Relaxed structures: I41/amd Sn(110) on Fm-3m LaS(100)

8 cells of Sn(110) on 6 of LaS(100), with [1-10] along [011]; the film is strained by +0.5% and −2.3% in the plane and +0.7% along its normal. The learned potential PET-MAD placed the film on the substrate, for up to three pairs of terminations. DFT then relaxed up to 6 Å on each side of the interface, with the rest of the substrate held and the rest of the film rigid, and the same atoms of each slab alone.

The interface (La24S24Sn48), relaxed in r2SCAN+rVV10:
96
Lattice="8.2953 0 0 0 12.443 0 0 0 35.84" pbc="T T F"
S 4.146 0.006 6.695
S 8.294 0.006 6.695
S 4.146 4.153 6.695
S 8.294 4.153 6.695
S 4.146 8.301 6.695
S 8.294 8.301 6.695
La 2.072 2.08 6.942
La 6.219 2.08 6.942
La 2.072 6.227 6.942
La 6.219 6.227 6.942
La 2.072 10.375 6.942
La 6.219 10.375 6.942
La 0 0.004 9.739
La 4.148 0.004 9.739
S 2.072 2.078 9.748
S 6.22 2.078 9.748
La 0 4.152 9.739
La 4.148 4.152 9.739
S 2.072 6.226 9.748
S 6.22 6.226 9.748
La 0 8.3 9.739
La 4.148 8.3 9.739
S 2.072 10.374 9.748
S 6.22 10.374 9.748
La 2.086 2.074 12.599
La 6.234 2.074 12.602
La 2.086 6.222 12.601
La 6.234 6.221 12.599
La 2.086 10.369 12.603
La 6.234 10.37 12.602
S 4.159 0.002 12.77
S 0.012 4.149 12.773
S 4.158 4.148 12.755
S 0.011 8.298 12.762
S 4.16 8.295 12.771
S 0.011 12.442 12.764
S 2.128 2.072 15.488
S 6.209 2.068 15.504
S 2.12 6.215 15.502
S 6.214 6.222 15.491
S 2.035 10.367 15.498
S 6.301 10.364 15.493
La 4.179 4.148 15.747
La 0.035 0.065 15.779
La 0.031 4.136 15.818
La 0.029 8.226 15.77
La 4.181 8.351 15.811
La 4.178 12.371 15.803
Sn 7.931 5.696 18.749
Sn 3.854 10.337 18.723
Sn 3.732 1.025 18.846
Sn 8.043 2.515 18.758
Sn 3.864 7.18 18.864
Sn 3.779 4.1 19.001
Sn 7.892 8.784 18.952
Sn 7.953 11.857 18.965
Sn 1.639 1.499 20.829
Sn 5.894 3.04 20.776
Sn 1.559 4.614 20.794
Sn 5.859 6.157 20.81
Sn 1.679 7.716 20.788
Sn 5.726 9.277 20.817
Sn 1.748 10.821 20.785
Sn 5.739 12.387 20.791
Sn 7.871 0.775 23.029
Sn 3.757 2.356 23.007
Sn 7.887 3.895 23.029
Sn 3.734 5.447 23.018
Sn 7.908 7.02 23.018
Sn 3.728 8.554 23.032
Sn 7.893 10.124 23.009
Sn 3.748 11.677 23.028
Sn 1.687 0.08 25.055
Sn 5.835 1.635 25.055
Sn 1.687 3.191 25.055
Sn 5.835 4.746 25.055
Sn 1.687 6.302 25.055
Sn 5.835 7.857 25.055
Sn 1.687 9.412 25.055
Sn 5.835 10.968 25.055
Sn 3.765 0.834 27.195
Sn 7.912 2.389 27.195
Sn 3.765 3.945 27.195
Sn 7.912 5.5 27.195
Sn 3.765 7.055 27.195
Sn 7.912 8.611 27.195
Sn 3.765 10.166 27.195
Sn 7.912 11.721 27.195
Sn 5.851 0.095 29.186
Sn 1.704 1.65 29.186
Sn 5.851 3.206 29.186
Sn 1.704 4.761 29.186
Sn 5.851 6.317 29.186
Sn 1.704 7.872 29.186
Sn 5.851 9.427 29.186
Sn 1.704 10.983 29.186

The strained slab of I41/amd Sn(110) alone (Sn48), relaxed in r2SCAN+rVV10:
48
Lattice="8.2953 0 0 0 12.443 0 0 0 24" pbc="T T F"
Sn 3.93 1.151 6.796
Sn 8.078 2.706 6.794
Sn 3.931 4.262 6.795
Sn 8.079 5.817 6.794
Sn 3.93 7.372 6.795
Sn 8.078 8.928 6.795
Sn 3.93 10.483 6.795
Sn 8.079 12.038 6.794
Sn 1.672 1.291 8.722
Sn 5.822 2.849 8.722
Sn 1.673 4.401 8.722
Sn 5.822 5.96 8.722
Sn 1.673 7.512 8.722
Sn 5.821 9.071 8.722
Sn 1.673 10.623 8.722
Sn 5.821 12.182 8.722
Sn 7.914 0.964 10.994
Sn 3.768 2.524 10.994
Sn 7.915 4.075 10.994
Sn 3.768 5.635 10.994
Sn 7.915 7.185 10.994
Sn 3.768 8.746 10.995
Sn 7.915 10.296 10.994
Sn 3.768 11.857 10.994
Sn 5.72 1.338 13.024
Sn 1.572 2.894 13.024
Sn 5.72 4.449 13.024
Sn 1.572 6.004 13.024
Sn 5.72 7.56 13.024
Sn 1.572 9.115 13.024
Sn 5.72 10.671 13.024
Sn 1.572 12.226 13.024
Sn 3.65 0.536 15.164
Sn 7.797 2.092 15.164
Sn 3.65 3.647 15.164
Sn 7.797 5.203 15.164
Sn 3.65 6.758 15.164
Sn 7.797 8.313 15.164
Sn 3.65 9.869 15.164
Sn 7.797 11.424 15.164
Sn 1.588 1.353 17.155
Sn 5.736 2.909 17.155
Sn 1.588 4.464 17.155
Sn 5.736 6.019 17.155
Sn 1.588 7.575 17.155
Sn 5.736 9.13 17.155
Sn 1.588 10.686 17.155
Sn 5.736 12.241 17.155
